Relaxed structures: amorphous Hf0.5Mg0.5O1.09N0.27 on 4H-SiC

The learned potential PET-MAD made the insulator by melting and quenching. DFT then relaxed each cell, the stacks only partly.

A periodic stack with two interfaces, and hydrogen caps where the channel is cut (C120H24Hf22Mg22N14O57Si120), relaxed in r2SCAN:
379
Lattice="9.2284 5.328 0 -9.2284 5.328 0 0 0 43.4517" pbc="T T T"
Si -6.158 5.307 -0.003
Si -3.09 5.292 0.019
Si -4.655 7.961 0.001
Si -1.537 7.976 0.034
Si 4.598 7.973 0.025
C -0.026 1.761 0.604
C -4.63 4.414 0.632
C -1.552 4.419 0.64
C 1.528 4.416 0.603
C 4.587 4.42 0.594
C -6.173 7.083 0.632
C -3.096 7.093 0.615
C -0.007 7.096 0.638
C 3.062 7.086 0.627
C 6.141 7.076 0.6
C -1.557 9.753 0.624
C 1.514 9.757 0.581
Si -0.004 1.775 2.497
Si 3.071 1.774 2.51
Si -4.617 4.434 2.515
Si -1.538 4.434 2.51
Si 1.537 4.433 2.496
Si 4.607 4.435 2.504
Si 7.689 4.439 2.511
Si -3.08 7.102 2.51
Si 0 7.102 2.514
Si 3.072 7.099 2.515
Si 6.154 7.099 2.503
Si 1.531 9.767 2.493
C -1.538 0.888 3.142
C 1.538 0.888 3.142
C -6.152 3.552 3.142
C -3.076 3.552 3.142
C 0 3.552 3.142
C 3.076 3.552 3.142
C 6.152 3.552 3.142
C -4.614 6.216 3.142
C -1.538 6.216 3.142
C 1.538 6.216 3.142
C 4.614 6.216 3.142
C 0 8.88 3.142
Si -1.538 0.888 5.036
Si 1.538 0.888 5.036
Si -6.152 3.552 5.036
Si -3.076 3.552 5.036
Si 0 3.552 5.036
Si 3.076 3.552 5.036
Si 6.152 3.552 5.036
Si -4.614 6.216 5.036
Si -1.538 6.216 5.036
Si 1.538 6.216 5.036
Si 4.614 6.216 5.036
Si 0 8.88 5.036
C -3.076 1.776 5.666
C 0 1.776 5.666
C 3.076 1.776 5.666
C -7.69 4.44 5.666
C -4.614 4.44 5.666
C -1.538 4.44 5.666
C 1.538 4.44 5.666
C 4.614 4.44 5.666
C 7.69 4.44 5.666
C -3.076 7.104 5.666
C 0 7.104 5.666
C 3.076 7.104 5.666
Si -3.076 1.776 7.554
Si 0 1.776 7.554
Si 3.076 1.776 7.554
Si -7.69 4.44 7.554
Si -4.614 4.44 7.554
Si -1.538 4.44 7.554
Si 1.538 4.44 7.554
Si 4.614 4.44 7.554
Si 7.69 4.44 7.554
Si -3.076 7.104 7.554
Si 0 7.104 7.554
Si 3.076 7.104 7.554
C 0 0 8.178
C -4.614 2.664 8.178
C -1.538 2.664 8.178
C 1.538 2.664 8.178
C 4.614 2.664 8.178
C -6.152 5.328 8.178
C -3.076 5.328 8.178
C 0 5.328 8.178
C 3.076 5.328 8.178
C 6.152 5.328 8.178
C -1.538 7.992 8.178
C 1.538 7.992 8.178
Si 0 0 10.071
Si -4.614 2.664 10.071
Si -1.538 2.664 10.071
Si 1.538 2.664 10.071
Si 4.614 2.664 10.071
Si -6.152 5.328 10.071
Si -3.076 5.328 10.071
Si 0 5.328 10.071
Si 3.076 5.328 10.071
Si 6.152 5.328 10.071
Si -1.538 7.992 10.071
Si 1.538 7.992 10.071
C -3.076 1.776 10.702
C 0 1.776 10.702
C 3.076 1.776 10.702
C -7.69 4.44 10.702
C -4.614 4.44 10.702
C -1.538 4.44 10.702
C 1.538 4.44 10.702
C 4.614 4.44 10.702
C 7.69 4.44 10.702
C -3.076 7.104 10.702
C 0 7.104 10.702
C 3.076 7.104 10.702
H -3.076 1.776 11.772
H 0 1.776 11.772
H 3.076 1.776 11.772
H -7.69 4.44 11.772
H -4.614 4.44 11.772
H -1.538 4.44 11.772
H 1.538 4.44 11.772
H 4.614 4.44 11.772
H 7.69 4.44 11.772
H -3.076 7.104 11.772
H 0 7.104 11.772
H 3.076 7.104 11.772
H -3.076 1.776 15.632
H 0 1.776 15.632
H 3.076 1.776 15.632
H -7.69 4.44 15.632
H -4.614 4.44 15.632
H -1.538 4.44 15.632
H 1.538 4.44 15.632
H 4.614 4.44 15.632
H 7.69 4.44 15.632
H -3.076 7.104 15.632
H 0 7.104 15.632
H 3.076 7.104 15.632
C -3.076 1.776 16.702
C 0 1.776 16.702
C 3.076 1.776 16.702
C -7.69 4.44 16.702
C -4.614 4.44 16.702
C -1.538 4.44 16.702
C 1.538 4.44 16.702
C 4.614 4.44 16.702
C 7.69 4.44 16.702
C -3.076 7.104 16.702
C 0 7.104 16.702
C 3.076 7.104 16.702
Si 0 0 17.333
Si -4.614 2.664 17.333
Si -1.538 2.664 17.333
Si 1.538 2.664 17.333
Si 4.614 2.664 17.333
Si -6.152 5.328 17.333
Si -3.076 5.328 17.333
Si 0 5.328 17.333
Si 3.076 5.328 17.333
Si 6.152 5.328 17.333
Si -1.538 7.992 17.333
Si 1.538 7.992 17.333
C 0 0 19.227
C -4.614 2.664 19.227
C -1.538 2.664 19.227
C 1.538 2.664 19.227
C 4.614 2.664 19.227
C -6.152 5.328 19.227
C -3.076 5.328 19.227
C 0 5.328 19.227
C 3.076 5.328 19.227
C 6.152 5.328 19.227
C -1.538 7.992 19.227
C 1.538 7.992 19.227
Si -3.076 1.776 19.85
Si 0 1.776 19.85
Si 3.076 1.776 19.85
Si -7.69 4.44 19.85
Si -4.614 4.44 19.85
Si -1.538 4.44 19.85
Si 1.538 4.44 19.85
Si 4.614 4.44 19.85
Si 7.69 4.44 19.85
Si -3.076 7.104 19.85
Si 0 7.104 19.85
Si 3.076 7.104 19.85
C -3.076 1.776 21.738
C 0 1.776 21.738
C 3.076 1.776 21.738
C -7.69 4.44 21.738
C -4.614 4.44 21.738
C -1.538 4.44 21.738
C 1.538 4.44 21.738
C 4.614 4.44 21.738
C 7.69 4.44 21.738
C -3.076 7.104 21.738
C 0 7.104 21.738
C 3.076 7.104 21.738
Si -1.538 0.888 22.369
Si 1.538 0.888 22.369
Si -6.152 3.552 22.369
Si -3.076 3.552 22.369
Si 0 3.552 22.369
Si 3.076 3.552 22.369
Si 6.152 3.552 22.369
Si -4.614 6.216 22.369
Si -1.538 6.216 22.369
Si 1.538 6.216 22.369
Si 4.614 6.216 22.369
Si 0 8.88 22.369
C -1.538 0.888 24.262
C 1.538 0.888 24.262
C -6.152 3.552 24.262
C -3.076 3.552 24.262
C 0 3.552 24.262
C 3.076 3.552 24.262
C 6.152 3.552 24.262
C -4.614 6.216 24.262
C -1.538 6.216 24.262
C 1.538 6.216 24.262
C 4.614 6.216 24.262
C 0 8.88 24.262
Si -3.07 1.772 24.899
Si -0.006 1.778 24.905
Si 3.078 1.79 24.87
Si -4.601 4.437 24.86
Si -1.53 4.444 24.906
Si 1.534 4.443 24.9
Si 4.622 4.443 24.909
Si 7.69 4.444 24.912
Si -3.065 7.109 24.903
Si 0.002 7.103 24.907
Si 3.077 7.096 24.9
Si 1.532 9.764 24.857
C -3.051 1.791 26.771
C 0.011 1.783 26.798
C 3.088 1.81 26.828
C -7.679 4.45 26.795
C -4.584 4.446 26.803
C -1.514 4.454 26.793
C 1.545 4.454 26.783
C 4.626 4.451 26.788
C -3.052 7.112 26.778
C 0.018 7.124 26.801
C 3.086 7.11 26.797
C -1.513 9.781 26.795
Si -6.127 5.348 27.06
Si 0.004 0.022 27.446
Si -4.582 2.646 27.398
Si -1.524 2.683 27.422
Si 1.517 2.7 27.445
Si 3.087 5.317 27.409
Si -3.028 5.355 27.448
Si 0.019 5.35 27.445
Si -1.525 8.013 27.441
Si 1.553 7.996 27.425
Si 6.173 5.34 27.476
Si -4.554 8.018 27.451
O 4.667 7.94 29.024
O -1.504 2.71 29.079
O 1.443 2.776 29.064
O -9.12 5.325 29.086
O 3.038 5.324 29.067
O -2.984 5.351 29.059
O 0.039 5.402 29.09
O -4.473 8.03 29.055
O -1.51 8.016 29.081
O 1.571 8.066 29.079
N 6.193 5.37 29.157
Mg 3.13 7.145 29.994
Mg -3.172 7.002 30.135
Mg 4.625 4.363 30.202
Mg 0.032 7.156 30.227
Mg -1.493 9.78 30.184
Mg 0.145 1.757 30.258
Mg -1.523 4.586 30.265
Hf 6.193 7.076 30.305
Mg 1.486 9.65 30.445
Hf 1.636 4.335 30.542
O -6.051 3.54 31.304
O -0.059 3.577 31.327
O -1.528 6.386 31.301
O 1.653 6.303 31.387
O -2.89 3.628 31.499
N 3.148 3.6 31.464
O -7.887 6.001 31.458
N 4.707 6.362 31.526
N -0.154 8.911 31.602
N -1.581 0.924 31.676
O 6.063 3.605 31.716
O -4.373 6.354 31.65
Hf -4.539 4.492 32.156
Mg 3.197 7.258 32.511
Hf -1.553 7.835 32.657
Hf 4.163 2.611 32.829
Mg -1.307 2.839 32.757
Hf -9.093 5.338 32.79
Hf 5.902 5.458 32.89
Mg 0.956 6.036 33.283
O -4.784 3.807 34.02
O -6.093 6.766 34.033
N 4.599 4.312 34.098
O 1.276 4.417 34.222
O 7.573 4.396 34.231
O 2.597 6.89 34.248
O 6.335 6.972 34.238
N -0.442 7.065 34.181
O -3.15 7.237 34.165
N 0.007 1.615 34.333
O -1.722 4.278 34.298
O 1.405 9.69 34.361
Mg 2.958 5.096 34.949
Hf -1.795 6.129 35.261
Hf -3.208 3.278 35.396
Hf -7.313 6.165 35.41
Hf 0.159 3.412 35.457
Hf 2.803 8.515 35.54
Mg -0.14 8.655 35.489
Hf 5.786 3.585 35.569
Hf 7.8 6.098 35.718
O 1.602 2.527 36.504
N -1.659 2.578 36.562
O 6.154 5.261 36.596
O -1.853 7.769 36.577
O 0.066 10.437 36.629
O -4.7 2.73 36.675
O -0.394 5.145 36.683
N -6.333 4.949 36.77
O -3.172 5.132 36.775
N 1.316 7.94 36.811
O 2.609 5.133 36.877
O -4.521 8.044 36.967
Mg 2.994 3.34 37.635
Hf 1.135 6.145 37.579
Mg -1.56 4.033 38.073
Hf -4.724 4.402 38.146
Mg 5.965 6.636 38.128
Hf -3.027 7.21 38.219
Hf 1.221 9.758 38.22
O -3.211 3.413 39.103
O -4.606 6.2 39.178
O 2.963 8.884 39.205
O -7.723 6.115 39.33
O -0.138 3.691 39.44
O -1.782 6.126 39.378
N 7.499 6.147 39.424
O -0.068 8.744 39.406
O 1.541 6.254 39.542
O 3.035 3.444 39.566
O 4.558 6.265 39.59
O -3.104 8.619 39.607
Mg -0.151 1.749 40.4
Hf 7.722 4.51 40.407
Hf -6.29 6.834 40.518
Hf 3.128 7.337 40.499
Hf 1.339 4.342 40.632
Mg 4.564 4.411 40.558
Mg -3.088 1.794 40.728
Mg -0.034 7.133 40.701
Mg -1.677 4.475 40.768
Mg -3.071 7.02 41.003
N 1.519 2.556 41.676
N -0.029 5.329 41.742
O 3.047 5.346 41.745
O -1.622 2.683 41.767
O 6.1 5.222 41.775
O -3.07 5.311 41.85
O -6.114 5.369 41.824
O 9.029 5.357 41.775
O -4.682 7.924 41.773
O 1.579 7.864 41.8
O 4.572 7.887 41.822
O -1.53 7.977 41.823
Si 1.512 2.622 43.402
Si -1.555 2.659 43.424
Si -0.023 5.318 43.426
Si 3.047 5.317 43.438
Si 6.132 5.287 43.439
Si 9.191 5.322 43.409
Si 1.525 7.97 43.447

A periodic stack with two interfaces, and hydrogen caps where the channel is cut (C120H24Hf22Mg22N14O57Si120), relaxed in r2SCAN:
379
Lattice="9.2284 5.328 0 -9.2284 5.328 0 0 0 43.5455" pbc="T T T"
Si -4.602 2.661 0.028
Si 4.621 2.678 0.011
Si -0.006 5.348 0.016
Si 3.053 5.324 0.025
Si -6.16 5.354 0
Si -0.004 10.652 0.024
C -3.077 1.787 0.64
C 0 1.778 0.634
C 3.08 1.794 0.592
C -7.684 4.449 0.626
C -4.625 4.448 0.605
C 1.52 4.439 0.614
C 4.603 4.447 0.62
C 7.668 4.447 0.595
C -1.545 4.458 0.607
C -3.074 7.129 0.612
C -0.002 7.121 0.607
C 3.078 7.102 0.613
Si -3.075 1.777 2.523
Si 0.002 1.779 2.511
Si 3.075 1.778 2.505
Si -7.687 4.441 2.513
Si -4.615 4.441 2.506
Si -1.539 4.443 2.505
Si 1.532 4.436 2.511
Si 4.613 4.44 2.518
Si 7.683 4.44 2.504
Si -3.074 7.109 2.508
Si -0.001 7.107 2.509
Si 3.076 7.103 2.512
C -1.538 0.888 3.142
C 1.538 0.888 3.142
C -6.152 3.552 3.142
C -3.076 3.552 3.142
C 0 3.552 3.142
C 3.076 3.552 3.142
C 6.152 3.552 3.142
C -4.614 6.216 3.142
C -1.538 6.216 3.142
C 1.538 6.216 3.142
C 4.614 6.216 3.142
C 0 8.88 3.142
Si -1.538 0.888 5.036
Si 1.538 0.888 5.036
Si -6.152 3.552 5.036
Si -3.076 3.552 5.036
Si 0 3.552 5.036
Si 3.076 3.552 5.036
Si 6.152 3.552 5.036
Si -4.614 6.216 5.036
Si -1.538 6.216 5.036
Si 1.538 6.216 5.036
Si 4.614 6.216 5.036
Si 0 8.88 5.036
C -3.076 1.776 5.666
C 0 1.776 5.666
C 3.076 1.776 5.666
C -7.69 4.44 5.666
C -4.614 4.44 5.666
C -1.538 4.44 5.666
C 1.538 4.44 5.666
C 4.614 4.44 5.666
C 7.69 4.44 5.666
C -3.076 7.104 5.666
C 0 7.104 5.666
C 3.076 7.104 5.666
Si -3.076 1.776 7.554
Si 0 1.776 7.554
Si 3.076 1.776 7.554
Si -7.69 4.44 7.554
Si -4.614 4.44 7.554
Si -1.538 4.44 7.554
Si 1.538 4.44 7.554
Si 4.614 4.44 7.554
Si 7.69 4.44 7.554
Si -3.076 7.104 7.554
Si 0 7.104 7.554
Si 3.076 7.104 7.554
C 0 0 8.178
C -4.614 2.664 8.178
C -1.538 2.664 8.178
C 1.538 2.664 8.178
C 4.614 2.664 8.178
C -6.152 5.328 8.178
C -3.076 5.328 8.178
C 0 5.328 8.178
C 3.076 5.328 8.178
C 6.152 5.328 8.178
C -1.538 7.992 8.178
C 1.538 7.992 8.178
Si 0 0 10.071
Si -4.614 2.664 10.071
Si -1.538 2.664 10.071
Si 1.538 2.664 10.071
Si 4.614 2.664 10.071
Si -6.152 5.328 10.071
Si -3.076 5.328 10.071
Si 0 5.328 10.071
Si 3.076 5.328 10.071
Si 6.152 5.328 10.071
Si -1.538 7.992 10.071
Si 1.538 7.992 10.071
C -3.076 1.776 10.702
C 0 1.776 10.702
C 3.076 1.776 10.702
C -7.69 4.44 10.702
C -4.614 4.44 10.702
C -1.538 4.44 10.702
C 1.538 4.44 10.702
C 4.614 4.44 10.702
C 7.69 4.44 10.702
C -3.076 7.104 10.702
C 0 7.104 10.702
C 3.076 7.104 10.702
H -3.076 1.776 11.772
H 0 1.776 11.772
H 3.076 1.776 11.772
H -7.69 4.44 11.772
H -4.614 4.44 11.772
H -1.538 4.44 11.772
H 1.538 4.44 11.772
H 4.614 4.44 11.772
H 7.69 4.44 11.772
H -3.076 7.104 11.772
H 0 7.104 11.772
H 3.076 7.104 11.772
H -3.076 1.776 15.632
H 0 1.776 15.632
H 3.076 1.776 15.632
H -7.69 4.44 15.632
H -4.614 4.44 15.632
H -1.538 4.44 15.632
H 1.538 4.44 15.632
H 4.614 4.44 15.632
H 7.69 4.44 15.632
H -3.076 7.104 15.632
H 0 7.104 15.632
H 3.076 7.104 15.632
C -3.076 1.776 16.702
C 0 1.776 16.702
C 3.076 1.776 16.702
C -7.69 4.44 16.702
C -4.614 4.44 16.702
C -1.538 4.44 16.702
C 1.538 4.44 16.702
C 4.614 4.44 16.702
C 7.69 4.44 16.702
C -3.076 7.104 16.702
C 0 7.104 16.702
C 3.076 7.104 16.702
Si 0 0 17.333
Si -4.614 2.664 17.333
Si -1.538 2.664 17.333
Si 1.538 2.664 17.333
Si 4.614 2.664 17.333
Si -6.152 5.328 17.333
Si -3.076 5.328 17.333
Si 0 5.328 17.333
Si 3.076 5.328 17.333
Si 6.152 5.328 17.333
Si -1.538 7.992 17.333
Si 1.538 7.992 17.333
C 0 0 19.227
C -4.614 2.664 19.227
C -1.538 2.664 19.227
C 1.538 2.664 19.227
C 4.614 2.664 19.227
C -6.152 5.328 19.227
C -3.076 5.328 19.227
C 0 5.328 19.227
C 3.076 5.328 19.227
C 6.152 5.328 19.227
C -1.538 7.992 19.227
C 1.538 7.992 19.227
Si -3.076 1.776 19.85
Si 0 1.776 19.85
Si 3.076 1.776 19.85
Si -7.69 4.44 19.85
Si -4.614 4.44 19.85
Si -1.538 4.44 19.85
Si 1.538 4.44 19.85
Si 4.614 4.44 19.85
Si 7.69 4.44 19.85
Si -3.076 7.104 19.85
Si 0 7.104 19.85
Si 3.076 7.104 19.85
C -3.076 1.776 21.738
C 0 1.776 21.738
C 3.076 1.776 21.738
C -7.69 4.44 21.738
C -4.614 4.44 21.738
C -1.538 4.44 21.738
C 1.538 4.44 21.738
C 4.614 4.44 21.738
C 7.69 4.44 21.738
C -3.076 7.104 21.738
C 0 7.104 21.738
C 3.076 7.104 21.738
Si -1.538 0.888 22.369
Si 1.538 0.888 22.369
Si -6.152 3.552 22.369
Si -3.076 3.552 22.369
Si 0 3.552 22.369
Si 3.076 3.552 22.369
Si 6.152 3.552 22.369
Si -4.614 6.216 22.369
Si -1.538 6.216 22.369
Si 1.538 6.216 22.369
Si 4.614 6.216 22.369
Si 0 8.88 22.369
C -1.538 0.888 24.262
C 1.538 0.888 24.262
C -6.152 3.552 24.262
C -3.076 3.552 24.262
C 0 3.552 24.262
C 3.076 3.552 24.262
C 6.152 3.552 24.262
C -4.614 6.216 24.262
C -1.538 6.216 24.262
C 1.538 6.216 24.262
C 4.614 6.216 24.262
C 0 8.88 24.262
Si 0.003 1.78 24.9
Si 3.073 1.776 24.903
Si -4.614 4.434 24.896
Si -1.537 4.44 24.902
Si 1.541 4.441 24.905
Si 4.613 4.435 24.906
Si -3.081 7.099 24.893
Si 0.001 7.102 24.898
Si 3.078 7.097 24.904
Si 6.156 7.1 24.892
Si -1.538 9.764 24.889
Si 1.543 9.762 24.892
C 0.013 1.779 26.796
C -4.612 4.414 26.79
C -1.533 4.436 26.812
C 1.548 4.438 26.795
C 4.616 4.416 26.82
C -6.159 7.095 26.806
C -3.09 7.083 26.782
C 0 7.094 26.782
C 3.089 7.079 26.8
C 6.166 7.088 26.773
C 1.558 9.747 26.778
C -1.534 9.751 26.765
Si -1.531 2.651 27.397
Si -6.14 5.312 27.403
Si -3.089 5.31 27.396
Si 0.02 5.329 27.429
Si 3.082 5.312 27.447
Si 6.167 5.312 27.4
Si -4.621 7.96 27.417
Si -1.543 7.975 27.406
Si 1.546 7.961 27.413
Si 4.628 7.957 27.429
Si 0.014 10.638 27.36
Si 1.543 2.675 27.462
O -9.177 5.3 28.979
O 6.204 5.304 29.046
O -1.666 7.914 29.02
O 1.56 7.96 29.042
O -1.527 2.639 29.072
O 1.572 2.81 29.103
O -6.12 5.315 29.06
O -3.144 5.287 29.08
O 3.099 5.304 29.118
O 0.05 5.355 29.073
O -4.651 7.893 29.113
O 4.745 7.891 29.057
Mg 1.498 9.715 29.834
Mg 7.853 6.081 29.962
Mg -1.383 6.302 30.091
Mg -2.919 8.932 30.134
Mg 1.538 6.382 30.241
Mg 4.573 6.191 30.322
Hf -3.068 3.483 30.407
Mg -0.003 3.547 30.362
Hf 2.987 3.549 30.542
Hf -4.751 6.166 30.452
O 4.696 4.315 31.286
N -1.615 4.443 31.324
O 6.205 7.008 31.278
O -4.679 4.369 31.448
O 1.509 4.486 31.378
O -0.129 1.664 31.5
O -3.162 6.993 31.546
N -6.113 7.058 31.615
N 7.576 4.407 31.663
N 3.154 6.894 31.803
N -0.147 6.96 31.756
O 1.489 9.73 31.794
Hf 7.444 6.129 32.634
Hf 3.09 8.664 32.616
Hf 1.387 1.042 32.674
Mg 5.87 3.502 32.738
Hf -1.629 5.789 32.796
Mg 1.433 5.918 32.843
Hf -0.245 8.647 32.872
Mg 4.284 6.135 33.603
Mg -4.814 6.331 33.682
O 1.484 7.971 33.943
N -0.108 0.212 33.988
O -1.78 7.894 34.119
O 1.724 2.358 34.229
O 4.61 2.926 34.246
O -6.388 5.19 34.152
N 6.211 5.413 34.206
O -1.767 2.583 34.33
N -3.137 5.312 34.276
O 2.652 5.283 34.345
O -0.296 5.5 34.299
O 4.247 8.111 34.37
Hf -3.252 3.521 35.127
Hf 2.947 3.489 35.198
Hf -1.428 0.874 35.395
Mg 6.153 3.657 35.397
Mg 2.533 8.735 35.41
Mg 1.159 6.004 35.534
Mg -7.526 6.123 35.583
Hf -1.883 6.295 35.837
O 2.956 2.04 36.723
O -0.201 6.786 36.718
O 2.58 7.125 36.75
O -3.155 7.496 36.682
O 1.392 9.78 36.742
O 1.773 4.46 36.832
O 0.043 1.684 36.877
O -2.887 1.782 36.851
O -2.652 4.521 36.891
O 7.664 4.68 36.877
O 4.571 4.588 37.01
Mg 1.027 7.939 37.611
Mg -4.669 7.911 37.849
Mg 1.51 2.75 37.91
Hf 2.982 5.592 37.936
Mg -1.639 2.906 37.994
Hf -9.081 5.306 38.118
Hf 6.238 5.472 38.057
Mg -4.15 4.664 38.428
O -5.791 3.762 39.046
O 0.241 8.845 39.173
N -1.492 0.919 39.276
O 1.369 1.097 39.325
O -4.553 6.457 39.327
O 5.931 3.639 39.45
N 3.02 3.744 39.404
O 4.681 6.136 39.386
O 1.5 6.23 39.43
O -2.91 3.518 39.462
O -0.055 3.555 39.496
O -1.478 6.279 39.727
Mg -6.246 6.942 40.488
Hf -3.082 7.13 40.537
Hf 0.137 7.418 40.506
Hf 1.502 4.37 40.594
Hf 4.574 4.533 40.643
Mg -3.159 1.834 40.668
Hf -1.715 4.42 40.736
Hf -0.126 1.545 40.776
Hf -6.063 3.604 40.899
N 1.512 2.639 41.757
N -1.57 2.66 41.83
N -3.085 5.475 41.804
O -1.493 7.964 41.839
N 1.576 8.022 41.803
O -4.602 2.659 41.894
O 4.674 2.733 41.852
O 3.012 5.2 41.903
O -6.139 5.37 41.858
O 0.024 5.388 41.857
O 5.942 5.453 41.9
O -0.012 10.647 41.946
Si -1.54 2.666 43.541
Si 1.523 2.657 43.475
Si -3.093 5.357 43.499
Si 6.129 5.36 43.54
Si -1.533 8.008 43.511
Si 1.543 8.005 43.515
